Relaxed surfaces of KTlGa2S4 (C2/c)

Miller indices refer to the conventional cell with roughly a = 10.3 Å, b = 10.3 Å, c = 14.8 Å, beta = 100.0°. A slab's termination, or an adsorbate's site, needn't be the most stable one. Unless it was free, the lattice is the bulk crystal's, which may come from another functional.

A (001) slab (8 Ga, 4 K, 16 S and 4 Tl atoms), relaxed in r2SCAN+rVV10:
32
Lattice="7.3004 0 0 0.0004 7.3004 0 0 0 28.2805" pbc="T T F"
S 6.403 3.756 7.749
S 2.754 3.721 7.815
K 2.753 0.017 8.399
Tl 6.403 7.173 8.651
Ga 0.893 3.682 9.113
Ga 4.614 3.682 9.113
S 0.962 1.8 10.433
S 4.544 1.8 10.434
S 0.96 5.542 10.485
S 4.547 5.543 10.484
Ga 6.403 1.865 11.742
Ga 6.403 5.467 11.807
Tl 2.75 3.658 12.398
K 2.754 0.038 12.54
S 6.403 0.034 13.116
S 6.404 3.649 13.157
S 2.754 5.509 15.123
S 2.755 1.823 15.165
K 6.404 1.82 15.74
Tl 6.408 5.5 15.882
Ga 2.755 3.691 16.474
Ga 2.755 7.293 16.538
S 0.895 0.057 17.847
S 4.614 0.057 17.847
S 0.898 3.616 17.795
S 4.611 3.615 17.796
Ga 0.965 5.476 19.167
Ga 4.544 5.476 19.167
Tl 2.755 1.985 19.629
K 6.405 1.84 19.881
S 2.755 5.402 20.532
S 6.405 5.437 20.466
